Relaxed structures from a DFT study of N on O's site in amorphous Ga-Zn oxide (Ga:Zn = 1:5)

They can include metastable forms and reference structures, such as a clean host or a free molecule. Learned potentials proposed many of the starting structures, and made any amorphous part.

A periodic cell (Ga12NO77Zn60, charge +1), relaxed in r2SCAN:
150
Lattice="12.244 0 0 0 12.244 0 0 0 12.244" pbc="T T T"
O 2.69 9.828 0.06
Ga 0.995 3.552 0.24
O 10.161 10.018 0.217
O 5.271 12.163 0.168
Ga 3.758 8.327 0.307
Zn 5.695 10.286 0.316
O 12.136 0.411 0.601
Zn 7.707 2.329 0.584
O 0.894 5.331 0.672
Ga 8.757 8.877 0.674
O 9.522 2.47 1.241
Zn 5.828 4.351 1.161
Zn 2.757 5.816 1.173
Zn 11.485 6.25 1.328
O 9.7 5.59 1.539
Zn 11.121 11.271 1.529
O 5.14 8.872 1.579
O 3.117 1.308 1.735
Ga 1.167 1.038 1.832
O 0.58 2.787 1.829
O 4.047 4.613 1.817
O 0.228 9.861 1.771
O 2.647 7.693 1.892
Zn 2.158 9.854 1.925
Zn 5.232 0.75 1.965
O 6.302 2.461 2.038
O 8.15 9.001 2.431
O 9.572 11.885 2.417
O 6.463 5.926 2.481
Zn 6.483 7.84 2.602
Ga 9.517 1.446 2.731
Zn 3.425 2.976 2.817
Zn 8.399 5.561 2.894
O 6.02 11.475 2.914
Zn 7.949 11.069 2.996
O 12.123 6.921 3.059
Zn 11.971 8.91 3.319
Zn 4.915 9.87 3.283
O 0.989 0.286 3.489
Zn 4.888 5.34 3.504
O 3.111 10.471 3.48
Zn 0.094 3.523 3.58
Zn 1.858 7.133 3.557
O 10.837 2.153 3.804
O 8.104 1.512 3.955
Ga 6.735 2.822 3.955
O 1.996 3.646 4.015
Zn 8.963 8.598 4.14
O 4.952 3.477 4.162
O 7.925 4.249 4.343
Zn 2.669 0.058 4.356
Zn 10.813 6.452 4.421
O 8.84 6.734 4.485
O 5.995 8.602 4.452
O 3.428 6.223 4.563
O 4.352 0.894 4.663
O 10.671 9.192 4.654
Zn 11.91 0.861 4.753
Zn 9.662 3.418 4.828
O 11.219 4.59 4.801
O 1.137 8.524 4.804
Zn 5.949 11.963 4.848
O 7.882 11.151 4.973
Zn 2.51 9.795 5.205
Ga 2.638 4.712 5.316
Zn 8.828 0.566 5.616
Zn 4.809 7.475 5.57
Zn 7.64 5.685 5.719
Ga 4.62 2.216 5.941
O 6.465 2.372 5.943
Zn 6.974 9.656 5.963
O 10.676 12.201 5.978
Zn 10.114 10.383 6.111
O 2.086 11.46 6.198
Ga 0.108 8.449 6.318
O 3.667 8.788 6.34
O 0.431 1.759 6.379
O 11.277 6.948 6.374
O 9.365 2.501 6.503
O 5.554 10.925 6.5
O 3.625 3.671 6.559
O 5.868 6.16 6.585
O 1.382 4.963 6.688
Zn 11.649 4.979 6.669
O 8.7 9.184 6.811
Zn 1.709 2.923 7.141
Zn 0.33 11.943 7.053
O 11.812 9.992 7.235
Zn 3.718 11.354 7.237
Ga 7.691 2.514 7.296
Zn 9.646 7.488 7.288
O 4.438 1.029 7.519
Zn 11.061 2.098 7.464
O 8.47 5.988 7.497
O 7.924 0.661 7.62
Zn 4.624 5.097 7.653
Zn 6.149 12.21 7.83
O 1.19 8.015 7.919
Ga 3.025 8.526 8.008
O 10.977 3.979 8.175
Zn 1.698 6.099 8.224
Zn 6.847 6.825 8.298
O 3.566 6.824 8.471
O 11.817 0.646 8.795
O 7.514 3.499 8.787
Zn 9.101 4.638 8.803
Zn 8.649 9.506 8.835
O 2.099 2.586 8.94
O 3.436 10.095 8.909
O 6.908 8.694 8.99
Zn 12.007 8.946 8.978
O 10.23 8.183 9.094
Zn 8.954 0.565 9.167
Zn 3.768 1.567 9.246
O 4.428 4.47 9.438
Zn 5.348 9.805 9.586
O 6.074 11.582 9.628
O 9.461 11.028 9.707
Zn 11.341 11.362 9.823
O 1.1 5.323 9.869
Zn 0.926 1.463 10.034
Zn 11.622 4.335 9.983
Zn 2.679 4.053 10.095
O 6.378 6.165 10.076
Zn 6.191 3.952 10.225
Zn 4.457 6.4 10.229
O 0.407 10.113 10.414
O 9.905 5.187 10.515
O 2.548 0.432 10.56
O 5.128 2.048 10.622
Zn 2.382 10.755 10.635
Zn 10.186 7.127 10.695
O 9.202 1.489 10.809
Ga 6.22 0.599 10.947
Zn 6.908 7.896 10.92
O 12.098 2.822 11.157
O 5.069 8.695 11.181
Zn 1.179 6.588 11.336
N 8.052 0.816 11.588
O 3.148 6.757 11.638
Zn 8.759 11.243 11.61
O 2.652 3.232 11.828
O 8.566 7.361 11.881
O 11.769 7.436 11.855
Zn 3.545 1.465 11.977
O 7.128 4.089 12.032
O 7.473 9.846 11.982
Zn 8.726 5.246 12.143
Zn 12.074 9.322 12.143
Zn 10.77 1.803 12.196

A periodic cell (Ga12NO77Zn60, charge +1), relaxed in HSE06:
150
Lattice="12.244 0 0 0 12.244 0 0 0 12.244" pbc="T T T"
O 2.701 9.829 0.059
Ga 0.99 3.551 0.238
O 10.152 10.021 0.23
O 5.272 12.165 0.176
Ga 3.757 8.328 0.304
Zn 5.685 10.282 0.312
O 12.129 0.422 0.614
Zn 7.708 2.34 0.583
O 0.897 5.327 0.667
Ga 8.748 8.884 0.671
O 9.515 2.466 1.25
Zn 5.839 4.348 1.179
Zn 2.765 5.814 1.155
Zn 11.484 6.248 1.326
O 9.695 5.59 1.534
Zn 11.12 11.275 1.536
O 5.131 8.869 1.578
O 3.106 1.311 1.735
Ga 1.161 1.051 1.837
O 0.578 2.796 1.827
O 4.046 4.611 1.814
O 0.224 9.861 1.774
O 2.651 7.685 1.889
Zn 2.155 9.847 1.917
Zn 5.24 0.748 1.968
O 6.309 2.461 2.047
O 8.142 8.995 2.422
O 9.564 11.893 2.414
O 6.46 5.926 2.49
Zn 6.47 7.841 2.603
Ga 9.511 1.446 2.736
Zn 3.417 2.982 2.816
Zn 8.397 5.556 2.897
O 6.019 11.477 2.926
Zn 7.949 11.07 3.006
O 12.126 6.913 3.058
Zn 11.978 8.895 3.317
Zn 4.916 9.873 3.277
O 0.989 0.299 3.487
Zn 4.879 5.327 3.5
O 3.108 10.462 3.478
Zn 0.09 3.526 3.58
Zn 1.863 7.132 3.554
O 10.832 2.152 3.802
O 8.107 1.52 3.964
Ga 6.739 2.826 3.961
O 1.993 3.653 4.019
Zn 8.958 8.58 4.118
O 4.956 3.472 4.163
Zn 2.667 0.046 4.353
O 7.925 4.247 4.352
Zn 10.822 6.45 4.429
O 8.848 6.726 4.48
O 5.996 8.604 4.455
O 3.429 6.215 4.567
O 10.658 9.182 4.625
O 4.346 0.896 4.669
Zn 11.91 0.87 4.753
Zn 9.66 3.407 4.835
O 11.212 4.586 4.805
O 1.135 8.516 4.807
Zn 5.955 11.977 4.853
O 7.89 11.156 4.977
Zn 2.504 9.791 5.199
Ga 2.644 4.707 5.317
Zn 8.84 0.565 5.625
Zn 4.808 7.479 5.574
Zn 7.643 5.693 5.721
Ga 4.622 2.212 5.939
O 6.462 2.37 5.947
Zn 6.977 9.673 5.966
O 10.687 12.188 5.975
Zn 10.13 10.365 6.086
O 2.083 11.452 6.194
Ga 0.127 8.436 6.325
O 3.664 8.793 6.34
O 0.438 1.759 6.38
O 11.29 6.948 6.377
O 9.366 2.489 6.512
O 5.557 10.936 6.501
O 3.632 3.667 6.551
O 5.87 6.166 6.59
O 1.395 4.958 6.691
Zn 11.663 4.976 6.662
O 8.704 9.186 6.809
Zn 1.719 2.92 7.144
Zn 0.325 11.94 7.051
O 11.818 9.975 7.223
Zn 3.717 11.351 7.227
Ga 7.692 2.511 7.293
Zn 9.656 7.493 7.284
O 4.428 1.028 7.518
Zn 11.074 2.098 7.464
O 8.477 5.999 7.495
O 7.911 0.669 7.628
Zn 4.627 5.091 7.651
Zn 6.136 12.22 7.837
O 1.2 8.015 7.921
Ga 3.03 8.527 8.004
O 10.984 3.978 8.169
Zn 1.708 6.101 8.224
Zn 6.855 6.83 8.298
O 3.569 6.829 8.462
O 11.829 0.641 8.797
O 7.517 3.507 8.771
Zn 9.108 4.641 8.791
Zn 8.664 9.5 8.828
O 2.108 2.586 8.94
O 3.441 10.088 8.905
O 6.916 8.699 8.992
Zn 12.011 8.948 8.972
O 10.238 8.181 9.092
Zn 8.912 0.541 9.185
Zn 3.768 1.557 9.251
O 4.429 4.479 9.442
Zn 5.358 9.811 9.585
O 6.074 11.593 9.635
O 9.46 11.026 9.719
Zn 11.334 11.372 9.826
O 1.103 5.324 9.865
Zn 0.933 1.472 10.033
Zn 11.622 4.337 9.978
Zn 2.682 4.048 10.099
O 6.376 6.173 10.071
Zn 6.197 3.959 10.219
Zn 4.457 6.407 10.218
O 0.394 10.113 10.412
O 9.907 5.194 10.506
O 2.543 0.427 10.561
O 5.125 2.042 10.624
Zn 2.372 10.751 10.634
Zn 10.186 7.13 10.698
O 9.176 1.477 10.818
Zn 6.905 7.9 10.915
Ga 6.214 0.601 10.959
O 12.095 2.827 11.159
O 5.069 8.703 11.185
Zn 1.179 6.577 11.338
N 8.05 0.825 11.58
O 3.153 6.764 11.635
Zn 8.745 11.244 11.617
O 2.64 3.224 11.827
O 8.567 7.375 11.878
O 11.773 7.436 11.852
Zn 3.536 1.459 11.978
O 7.125 4.097 12.033
O 7.467 9.851 11.99
Zn 8.729 5.252 12.133
Zn 12.053 9.322 12.145
Zn 10.766 1.815 12.203

A periodic cell (Ga12O78Zn60), relaxed in r2SCAN:
150
Lattice="12.244 0 0 0 12.244 0 0 0 12.244" pbc="T T T"
Zn 10.986 1.671 0.048
O 2.648 9.771 0.017
O 5.008 12.109 0.236
Ga 0.998 3.575 0.274
Ga 3.791 8.339 0.294
O 10.264 9.971 0.294
Zn 7.708 2.402 0.379
Zn 5.757 10.305 0.367
Ga 8.734 9.031 0.632
O 0.903 5.361 0.676
O 0.028 0.316 0.813
O 9.496 2.425 1.074
Zn 5.835 4.348 1.165
Zn 2.77 5.82 1.156
Zn 11.476 6.291 1.281
O 9.681 5.631 1.476
O 5.123 8.897 1.595
Zn 11.166 11.187 1.654
O 3.137 1.359 1.813
O 0.556 2.791 1.848
O 4.069 4.646 1.822
O 0.285 9.793 1.817
O 2.677 7.679 1.886
Zn 2.187 9.839 1.915
Zn 5.232 0.762 1.98
Ga 1.23 1.063 1.965
O 6.332 2.461 1.972
O 9.369 11.947 2.025
O 8.105 8.999 2.411
O 6.469 5.941 2.471
Ga 9.445 1.471 2.617
Zn 6.483 7.857 2.587
Zn 3.451 3.027 2.834
Zn 8.4 5.558 2.849
O 6.029 11.493 2.936
O 12.107 6.9 3.042
Zn 7.969 11.015 3.024
Zn 4.916 9.905 3.299
Zn 11.906 8.858 3.362
Zn 4.902 5.369 3.51
Zn 1.851 7.125 3.523
O 3.101 10.473 3.5
O 1.053 0.362 3.633
Zn 0.098 3.449 3.644
O 10.789 2.052 3.72
O 8.116 1.528 3.918
Ga 6.741 2.816 3.918
O 2.004 3.746 3.96
O 4.99 3.493 4.154
Zn 8.953 8.563 4.163
O 10.455 9.675 4.217
O 7.933 4.237 4.298
Zn 2.728 0.059 4.426
Zn 10.807 6.358 4.365
O 8.859 6.707 4.437
O 5.971 8.62 4.449
O 3.44 6.247 4.555
O 4.391 0.92 4.676
Zn 11.927 0.912 4.83
Zn 9.623 3.3 4.81
O 11.144 4.514 4.759
O 1.095 8.468 4.813
Zn 5.989 12.024 4.87
O 7.873 11.264 5.007
Zn 2.431 9.797 5.193
Ga 2.626 4.748 5.314
Zn 4.779 7.506 5.562
Zn 8.886 0.569 5.67
Zn 7.629 5.652 5.665
Zn 6.96 9.679 5.926
Ga 4.647 2.226 5.971
O 6.492 2.362 5.976
Zn 10.153 10.344 6.04
O 10.759 12.195 6.042
O 0.279 2.243 6.165
O 2.066 11.451 6.239
O 11.277 6.875 6.282
O 3.592 8.787 6.341
Ga 0.241 8.239 6.415
O 9.334 2.391 6.503
O 3.613 3.678 6.535
O 5.847 6.15 6.528
O 8.706 9.047 6.545
O 5.553 10.928 6.512
Zn 11.664 4.793 6.612
O 1.38 5.062 6.663
Zn 1.7 2.924 7.138
O 11.807 9.826 7.088
Zn 0.295 11.721 7.1
Zn 9.659 7.429 7.21
Zn 3.72 11.317 7.262
Ga 7.691 2.473 7.388
O 8.452 5.958 7.43
O 4.399 1.021 7.51
Zn 11.061 1.991 7.489
Zn 4.615 5.094 7.623
O 7.859 0.731 7.947
Zn 6.141 12.215 7.852
O 1.172 7.971 8.039
Ga 2.996 8.498 8.026
O 10.941 3.941 8.192
Zn 6.835 6.798 8.218
Zn 1.703 6.052 8.274
O 3.58 6.803 8.451
O 12.02 0.608 8.623
Zn 8.6 9.479 8.696
O 7.511 3.578 8.796
Zn 9.114 4.678 8.777
O 2.097 2.608 8.921
O 6.88 8.672 8.905
O 3.397 10.058 8.92
O 10.184 8.099 9.008
Zn 11.83 9.101 8.968
O 9.584 10.975 9.055
Zn 3.719 1.531 9.236
O 4.409 4.445 9.406
Zn 8.705 0.369 9.646
Zn 5.31 9.745 9.566
O 5.829 11.562 9.628
O 1.106 5.288 9.905
Zn 11.226 11.53 9.94
Zn 0.903 1.46 9.984
Zn 11.605 4.317 9.994
O 6.352 6.15 9.995
Zn 2.683 4.015 10.129
Zn 6.152 3.901 10.194
Zn 4.441 6.334 10.207
O 0.353 10.173 10.377
O 9.896 5.229 10.506
O 2.504 0.437 10.569
O 4.999 2.058 10.649
Zn 2.301 10.761 10.626
Zn 10.186 7.183 10.686
Zn 6.898 7.824 10.835
Ga 5.915 0.501 10.997
O 10.175 0.464 11.027
O 12.153 2.829 11.169
O 5.188 8.737 11.239
Zn 1.192 6.604 11.325
O 7.642 0.932 11.356
O 3.181 6.775 11.614
O 11.782 7.448 11.82
O 8.518 7.508 11.826
O 2.669 3.273 11.889
Zn 3.438 1.458 12.027
O 7.095 4.173 11.981
Zn 8.707 5.308 12.094
Zn 12.114 9.351 12.135
O 7.598 10.303 12.161
Zn 8.924 11.73 12.188

A periodic cell (Ga12NO77Zn60, net moment 1 μB), relaxed in r2SCAN:
150
Lattice="12.244 0 0 0 12.244 0 0 0 12.244" pbc="T T T"
Zn 9.037 4.576 0.009
O 2.731 9.789 0.039
Ga 1.012 3.572 0.227
O 4.926 12.116 0.208
Ga 3.824 8.316 0.337
O 10.249 10.057 0.271
Zn 7.534 2.176 0.409
Zn 5.682 10.327 0.43
O 7.587 10.515 0.41
O 0.933 5.354 0.632
O 0.1 0.379 0.723
Ga 8.758 9.102 0.775
O 9.474 2.515 0.921
Zn 5.911 4.392 1.134
Zn 2.791 5.81 1.115
Zn 11.516 6.255 1.307
O 9.754 5.504 1.514
Zn 11.259 11.275 1.575
O 5.191 8.844 1.652
O 3.134 1.412 1.784
O 0.539 2.829 1.813
O 4.129 4.677 1.777
O 0.275 9.8 1.766
Ga 1.248 1.118 1.942
O 2.69 7.666 1.874
Zn 2.196 9.857 1.897
Zn 5.127 0.758 1.985
O 6.292 2.442 1.975
O 9.497 12.043 2.043
O 6.521 5.979 2.442
Ga 9.513 1.599 2.524
O 8.308 9.027 2.61
Zn 6.627 7.904 2.684
Zn 3.51 3.066 2.815
Zn 8.439 5.636 2.867
Zn 7.917 11.088 2.859
O 5.97 11.502 2.899
O 12.15 6.844 3.052
Zn 12.011 8.832 3.284
Zn 4.912 9.872 3.316
Zn 4.949 5.416 3.473
Zn 1.901 7.095 3.534
O 3.105 10.473 3.479
O 1.02 0.307 3.553
Zn 0.103 3.558 3.578
O 10.825 2.142 3.681
O 8.156 1.588 3.796
Ga 6.749 2.845 3.908
O 2.017 3.744 3.926
O 5.015 3.547 4.135
O 7.939 4.27 4.312
Zn 2.689 0.043 4.42
Zn 10.804 6.432 4.408
O 8.852 6.778 4.46
O 5.981 8.619 4.481
Zn 9.056 8.729 4.484
O 4.352 0.946 4.606
O 3.484 6.233 4.568
Zn 11.865 0.85 4.729
Zn 9.641 3.373 4.805
O 11.181 4.553 4.785
O 1.206 8.429 4.805
O 10.886 9.16 4.751
Zn 5.963 12.034 4.824
O 7.861 11.247 4.876
Zn 2.504 9.747 5.19
Ga 2.66 4.723 5.29
Zn 8.888 0.58 5.42
Zn 4.811 7.49 5.605
Zn 7.667 5.702 5.687
O 6.501 2.253 5.902
Zn 6.962 9.715 5.907
Ga 4.641 2.178 5.959
O 10.657 12.209 5.973
Ga 12.153 8.53 6.133
O 0.408 1.833 6.246
O 2.144 11.423 6.202
O 9.32 2.379 6.438
O 11.253 6.899 6.368
O 3.707 8.84 6.381
O 3.632 3.646 6.508
O 5.587 10.967 6.475
O 1.369 4.933 6.634
O 5.876 6.14 6.566
O 8.698 9.091 6.588
Zn 11.626 4.931 6.651
Zn 10 10.62 6.851
Zn 0.436 11.904 7.043
Zn 1.678 2.912 7.088
Ga 7.694 2.429 7.335
Zn 9.65 7.452 7.307
O 11.856 9.996 7.252
Zn 3.764 11.228 7.27
Zn 11.03 1.948 7.414
O 4.399 0.995 7.485
O 8.463 5.963 7.491
Zn 4.596 5.074 7.597
O 1.113 7.973 7.882
Zn 6.139 12.21 7.863
O 7.854 0.719 7.968
Ga 2.911 8.467 7.97
O 10.936 3.906 8.141
Zn 1.605 6.091 8.16
Zn 6.822 6.733 8.29
O 3.525 6.764 8.395
O 11.962 0.588 8.632
O 7.48 3.558 8.731
Zn 9.105 4.62 8.791
O 2.057 2.59 8.887
Zn 8.586 9.35 8.94
O 3.365 9.983 8.933
O 9.562 10.939 8.863
O 6.874 8.59 9.018
Zn 11.962 8.925 8.955
O 10.188 8.072 9.133
Zn 3.682 1.516 9.188
O 4.396 4.403 9.372
Zn 8.69 0.326 9.643
Zn 5.258 9.642 9.584
O 5.727 11.477 9.586
O 1.096 5.32 9.841
Zn 11.26 11.426 9.839
Zn 11.641 4.306 9.919
Zn 0.884 1.428 9.952
Zn 2.646 4.013 10.061
O 6.29 6.087 10.062
Zn 6.143 3.854 10.181
Zn 4.364 6.282 10.158
O 0.359 10.097 10.383
O 2.482 0.408 10.528
O 4.989 2.014 10.584
O 9.905 5.102 10.557
Zn 2.307 10.723 10.626
Zn 10.065 7.073 10.821
Ga 5.86 0.43 10.945
O 10.237 0.357 10.971
Zn 6.857 7.686 10.976
O 12.155 2.838 11.126
N 7.649 0.806 11.304
Zn 1.173 6.608 11.294
O 5.243 8.763 11.327
O 3.167 6.804 11.584
O 2.675 3.269 11.832
O 11.744 7.407 11.847
O 8.512 7.694 11.893
Zn 3.425 1.447 11.971
O 7.143 4.002 11.968
Zn 12.046 9.31 12.1
Zn 10.997 1.652 12.182
Zn 8.995 11.742 12.198

A periodic cell (Ga12NO77Zn60, net moment 1 μB), relaxed in HSE06:
150
Lattice="12.244 0 0 0 12.244 0 0 0 12.244" pbc="T T T"
O 2.737 9.785 0.035
Ga 1.005 3.573 0.227
O 4.929 12.119 0.212
Ga 3.829 8.319 0.332
O 10.262 10.048 0.303
Zn 7.534 2.188 0.441
Zn 5.697 10.328 0.423
O 7.598 10.528 0.389
O 0.936 5.351 0.628
O 0.091 0.394 0.739
Ga 8.752 9.117 0.767
O 9.469 2.494 0.931
Zn 2.801 5.81 1.096
Zn 5.915 4.387 1.152
Zn 11.513 6.246 1.301
O 9.744 5.5 1.504
O 5.188 8.85 1.645
Zn 11.277 11.273 1.587
O 3.126 1.415 1.784
O 0.541 2.84 1.815
O 4.125 4.672 1.78
O 0.288 9.798 1.772
Ga 1.244 1.133 1.948
O 2.705 7.656 1.875
Zn 2.206 9.847 1.892
Zn 5.122 0.753 1.986
O 6.286 2.444 1.994
O 9.506 12.04 2.066
O 6.519 5.979 2.449
Ga 9.52 1.594 2.532
O 8.298 9.026 2.6
Zn 6.615 7.906 2.682
Zn 3.507 3.068 2.822
Zn 8.437 5.632 2.87
Zn 7.916 11.082 2.867
O 5.973 11.507 2.908
O 12.155 6.827 3.049
Zn 12.024 8.806 3.271
Zn 4.918 9.877 3.309
Zn 4.941 5.405 3.471
Zn 1.909 7.091 3.532
O 3.108 10.466 3.482
O 1.021 0.318 3.551
Zn 0.103 3.566 3.58
O 10.824 2.144 3.683
O 8.163 1.6 3.797
Ga 6.751 2.848 3.918
O 2.017 3.744 3.938
O 5.02 3.546 4.145
O 7.937 4.268 4.322
Zn 2.688 0.031 4.418
Zn 10.813 6.429 4.417
O 8.859 6.772 4.454
O 5.979 8.618 4.482
Zn 9.056 8.72 4.473
O 4.346 0.952 4.607
O 3.484 6.224 4.575
Zn 11.872 0.864 4.731
O 10.889 9.128 4.731
Zn 9.636 3.363 4.814
O 11.172 4.549 4.79
O 1.208 8.421 4.803
Zn 5.97 12.05 4.828
O 7.865 11.253 4.879
Zn 2.497 9.742 5.187
Ga 2.667 4.717 5.295
Zn 8.905 0.58 5.407
Zn 4.805 7.495 5.609
Zn 7.667 5.711 5.688
O 6.5 2.237 5.907
Zn 6.959 9.728 5.902
Ga 4.642 2.171 5.96
O 10.667 12.191 5.959
Ga 12.147 8.526 6.115
O 2.138 11.416 6.198
O 0.409 1.834 6.253
O 9.317 2.361 6.445
O 11.266 6.896 6.372
O 3.704 8.848 6.382
O 3.64 3.642 6.505
O 5.59 10.978 6.473
O 1.382 4.928 6.639
Zn 11.639 4.926 6.644
O 5.874 6.147 6.569
O 8.697 9.086 6.571
Zn 10 10.613 6.854
Zn 0.423 11.896 7.037
Zn 1.684 2.913 7.091
O 11.853 9.98 7.237
Ga 7.693 2.419 7.338
Zn 9.657 7.453 7.295
Zn 3.762 11.221 7.257
Zn 11.037 1.948 7.418
O 4.386 0.992 7.481
O 8.466 5.973 7.486
Zn 4.595 5.071 7.597
O 1.122 7.976 7.885
Zn 6.124 12.217 7.87
O 7.832 0.732 8.006
Ga 2.911 8.472 7.966
O 10.938 3.906 8.136
Zn 1.614 6.1 8.159
Zn 6.825 6.743 8.285
O 3.529 6.774 8.386
O 11.967 0.583 8.633
O 7.479 3.568 8.713
Zn 9.108 4.623 8.777
O 2.058 2.59 8.888
Zn 11.966 8.925 8.943
Zn 8.601 9.333 8.946
O 3.367 9.978 8.929
O 9.559 10.93 8.859
O 6.876 8.598 9.014
O 10.193 8.068 9.124
Zn 3.67 1.506 9.187
O 4.393 4.419 9.379
Zn 5.262 9.65 9.588
O 5.718 11.485 9.594
Zn 8.682 0.299 9.658
O 1.096 5.32 9.834
Zn 11.249 11.432 9.836
Zn 0.886 1.433 9.948
Zn 11.639 4.308 9.915
Zn 2.647 4.007 10.065
O 6.291 6.095 10.054
Zn 4.367 6.295 10.146
Zn 6.148 3.87 10.171
O 0.345 10.095 10.381
O 2.473 0.404 10.531
O 9.903 5.111 10.545
O 4.97 2.018 10.579
Zn 2.296 10.718 10.623
Zn 10.071 7.081 10.82
Ga 5.829 0.442 10.943
O 10.224 0.366 10.965
Zn 6.857 7.691 10.965
O 12.152 2.843 11.127
N 7.616 0.809 11.325
Zn 1.177 6.593 11.293
O 5.246 8.765 11.327
O 3.176 6.808 11.583
O 2.661 3.268 11.834
O 11.75 7.403 11.844
O 8.515 7.716 11.881
Zn 3.411 1.448 11.971
O 7.135 4.003 11.97
Zn 12.042 9.304 12.104
Zn 10.994 1.655 12.176
Zn 9.017 4.603 12.233
Zn 9.032 11.756 12.24

A periodic cell (Ga12NO77Zn60, charge -1), relaxed in r2SCAN:
150
Lattice="12.244 0 0 0 12.244 0 0 0 12.244" pbc="T T T"
Zn 11.029 1.524 0.009
Zn 8.631 11.833 0.045
O 2.747 9.825 0.067
O 7.663 10.174 0.078
Zn 7.869 2.412 0.205
Ga 0.944 3.516 0.221
O 5.092 12.094 0.195
Ga 3.771 8.304 0.369
Zn 5.761 10.275 0.423
O 0.878 5.312 0.588
O 0.338 0.407 0.718
Ga 8.691 8.863 0.841
O 10.421 9.326 0.966
O 9.61 2.369 1.052
Zn 2.761 5.699 1.087
Zn 5.878 4.28 1.179
Zn 11.445 6.22 1.161
Zn 11.22 11.29 1.167
O 9.657 5.58 1.458
O 5.128 8.864 1.67
O 0.433 9.954 1.705
O 3.241 1.372 1.804
O 4.094 4.588 1.791
O 2.713 7.517 1.821
Zn 5.297 0.794 1.929
O 0.625 2.839 1.873
Zn 2.27 10.211 1.896
Ga 1.347 1.131 2.016
O 6.43 2.456 1.96
O 9.426 11.901 2.054
O 6.474 5.935 2.455
Ga 9.487 1.441 2.612
O 8.099 8.967 2.642
Zn 6.464 7.838 2.744
Zn 11.363 8.932 2.684
Zn 3.494 3.017 2.879
Zn 8.398 5.61 2.86
O 11.928 7.012 2.888
O 6.02 11.485 2.886
Zn 7.957 11.004 2.991
Zn 1.586 7.461 3.281
Zn 4.917 9.898 3.346
Zn 4.889 5.389 3.48
Zn 0.118 3.514 3.607
O 3.118 10.498 3.576
O 1.101 0.411 3.662
O 10.819 2.088 3.725
O 8.146 1.516 3.909
Ga 6.783 2.833 3.894
O 2.025 3.7 4.022
O 5.031 3.498 4.13
O 7.975 4.25 4.293
Zn 10.755 6.418 4.312
O 8.812 6.761 4.461
O 5.911 8.617 4.543
Zn 8.915 8.701 4.501
O 10.746 9.27 4.454
Zn 2.724 0.058 4.554
O 3.563 6.237 4.62
O 4.397 0.943 4.655
Zn 11.864 0.834 4.781
Zn 9.669 3.353 4.797
O 11.202 4.577 4.759
Zn 5.967 12.02 4.82
O 1.231 8.324 4.915
O 7.83 11.207 4.958
Ga 2.637 4.814 5.299
Zn 2.434 9.719 5.259
Zn 8.819 0.567 5.605
Zn 7.645 5.677 5.679
Zn 4.72 7.494 5.668
Ga 11.92 8.674 5.771
Ga 4.66 2.253 5.939
O 6.504 2.409 5.94
Zn 6.903 9.69 5.968
O 10.643 12.211 6.027
O 0.406 1.794 6.343
O 11.217 7.001 6.266
O 2.094 11.415 6.276
O 9.365 2.473 6.49
O 3.613 3.684 6.511
O 3.658 8.877 6.492
O 5.537 10.957 6.479
Zn 11.625 5.033 6.628
O 5.898 6.149 6.57
O 8.692 9.101 6.59
O 1.354 4.969 6.659
Zn 9.956 10.648 6.902
Zn 1.703 2.94 7.083
O 11.83 9.929 7.136
Zn 0.376 11.951 7.099
Ga 7.713 2.477 7.331
Zn 9.652 7.468 7.304
Zn 3.74 11.173 7.28
O 4.397 1.034 7.478
Zn 11.045 2.037 7.481
O 8.473 5.978 7.474
Zn 4.614 5.07 7.593
O 7.867 0.664 7.689
Zn 6.08 0.028 7.805
O 10.967 3.993 8.137
Ga 2.946 8.465 8.119
Zn 1.654 6.067 8.212
Zn 6.818 6.765 8.259
O 3.615 6.735 8.372
O 1.23 7.926 8.427
O 11.868 0.598 8.741
O 7.523 3.522 8.783
Zn 9.111 4.647 8.771
O 2.058 2.54 8.881
Zn 11.98 8.995 8.905
O 9.521 11.015 8.892
O 6.853 8.634 9.002
Zn 8.548 9.406 8.956
O 3.425 10.043 9.003
O 10.16 8.2 9.085
Zn 3.693 1.488 9.201
O 4.415 4.381 9.377
Zn 8.432 0.258 9.522
O 5.989 11.543 9.589
Zn 5.302 9.767 9.651
O 1.122 5.195 9.848
Zn 0.904 1.41 9.993
Zn 11.609 4.306 9.964
O 6.326 6.103 10.022
Zn 11.161 11.462 9.958
Zn 2.678 3.946 10.069
Zn 6.142 3.837 10.181
Zn 4.402 6.264 10.161
O 0.332 10.132 10.407
O 2.518 0.399 10.537
O 9.898 5.226 10.488
O 4.971 2.019 10.621
Zn 2.281 10.728 10.638
Zn 10.181 7.174 10.707
Zn 6.823 7.746 10.928
Ga 6.01 0.536 10.972
O 12.069 2.771 11.132
N 7.804 0.958 11.187
Zn 1.242 6.562 11.209
O 5.197 8.752 11.323
O 3.192 6.771 11.571
O 10.449 11.984 11.641
O 11.837 7.393 11.723
O 2.614 3.21 11.837
O 8.481 7.453 11.862
Zn 3.45 1.423 11.996
O 7.103 4.155 11.954
Zn 8.673 5.316 12.073
Zn 12.241 9.248 12.134
